Relaxed point defects in HfRh3 (Pm-3m)

Each is one defect in a periodic cell, named by the atoms that it adds and removes. Nearby atoms may have rearranged, and its site needn't be the most stable one. Unless it was free, the lattice is the bulk crystal's, which may come from another functional.

One Hf vacancy (Hf11Rh36), relaxed in r2SCAN:
47
Lattice="3.9158 7.8316 3.9158 3.9158 3.9158 -7.8316 -7.8316 3.9158 3.9158" pbc="T T T"
Rh 2.008 3.916 -5.924
Rh 3.916 5.833 -5.919
Rh 1.958 1.958 -3.916
Hf 0.004 3.916 -3.92
Rh -2.001 5.914 -3.913
Rh 1.968 5.872 -3.923
Hf 0.017 7.828 -3.919
Hf 3.937 7.832 -3.937
Rh 5.919 9.831 -3.916
Rh -1.958 3.916 -1.958
Rh -3.913 5.914 -2.001
Rh -0.003 5.881 -1.961
Rh 3.916 5.874 -1.958
Rh -2.005 7.833 -2.005
Rh 1.969 7.832 -1.969
Rh -0.005 9.778 -1.957
Rh 3.923 9.791 -1.968
Rh 1.95 11.75 -1.955
Rh -0.002 1.917 -1.915
Rh 1.955 3.914 -1.95
Rh -1.915 1.917 -0.002
Hf -3.92 3.916 0.004
Hf -0.001 3.937 -0.001
Rh -1.961 5.881 -0.003
Rh 1.957 5.885 0.005
Hf -3.919 7.828 0.017
Hf 0 7.832 0
Hf 3.919 7.835 -0.017
Rh -1.957 9.778 -0.005
Rh 1.961 9.782 0.003
Hf 0.001 11.726 0.001
Rh -1.955 11.75 1.95
Rh -3.916 1.958 1.958
Rh -5.924 3.916 2.008
Rh -1.95 3.914 1.955
Rh 1.958 3.916 1.958
Rh -3.923 5.872 1.968
Rh 0.005 5.885 1.957
Rh -1.969 7.832 1.969
Rh 2.005 7.83 2.005
Rh 0.003 9.782 1.961
Rh -5.919 5.833 3.916
Rh -1.958 5.874 3.916
Hf -3.937 7.832 3.937
Hf -0.017 7.835 3.919
Rh -1.968 9.791 3.923
Rh -3.916 9.831 5.919

One Rh vacancy (Hf12Rh35), relaxed in r2SCAN:
47
Lattice="3.9158 7.8316 3.9158 3.9158 3.9158 -7.8316 -7.8316 3.9158 3.9158" pbc="T T T"
Hf 3.913 3.953 -7.793
Rh 1.937 3.94 -5.875
Hf 3.919 7.795 -3.955
Rh -1.959 5.879 -3.912
Rh 1.938 5.873 -3.935
Hf 0 7.832 -3.916
Rh 5.874 9.789 -3.916
Rh -1.957 3.918 -1.952
Rh 1.958 3.916 -1.958
Rh -3.917 5.897 -1.955
Rh 3.918 5.875 -1.979
Rh 1.972 7.835 -1.962
Rh -1.94 7.857 -1.954
Rh 0 9.791 -1.955
Rh 3.921 9.781 -1.972
Rh -1.937 11.723 -1.956
Rh 1.958 11.747 -1.958
Rh -0.002 1.957 -1.937
Rh 0.003 5.865 -1.945
Hf 0.001 3.883 0.031
Rh -1.958 5.874 0
Rh 1.964 5.869 0.001
Hf 0.018 7.817 0.008
Hf 3.916 7.832 0
Hf -3.917 7.865 -0.031
Rh -1.926 9.79 -0.014
Rh 1.962 9.789 -0.003
Rh 5.867 9.794 -0.001
Hf 3.903 11.739 0.011
Hf 0.013 11.76 0.013
Rh -3.919 5.882 1.945
Rh -1.976 3.891 1.954
Rh 0.002 5.85 1.955
Rh -1.958 7.83 1.952
Rh 1.962 7.828 1.962
Rh 0 9.789 1.958
Rh -1.962 11.751 1.954
Rh -5.853 5.875 3.935
Rh -1.957 5.869 3.912
Hf -3.903 7.84 3.905
Hf -0.013 7.819 3.903
Rh -1.962 9.79 3.919
Rh 1.926 9.789 3.93
Hf -0.018 11.762 3.908
Rh -3.921 9.798 5.888
Rh 0 9.788 5.871
Rh -1.972 11.744 5.878
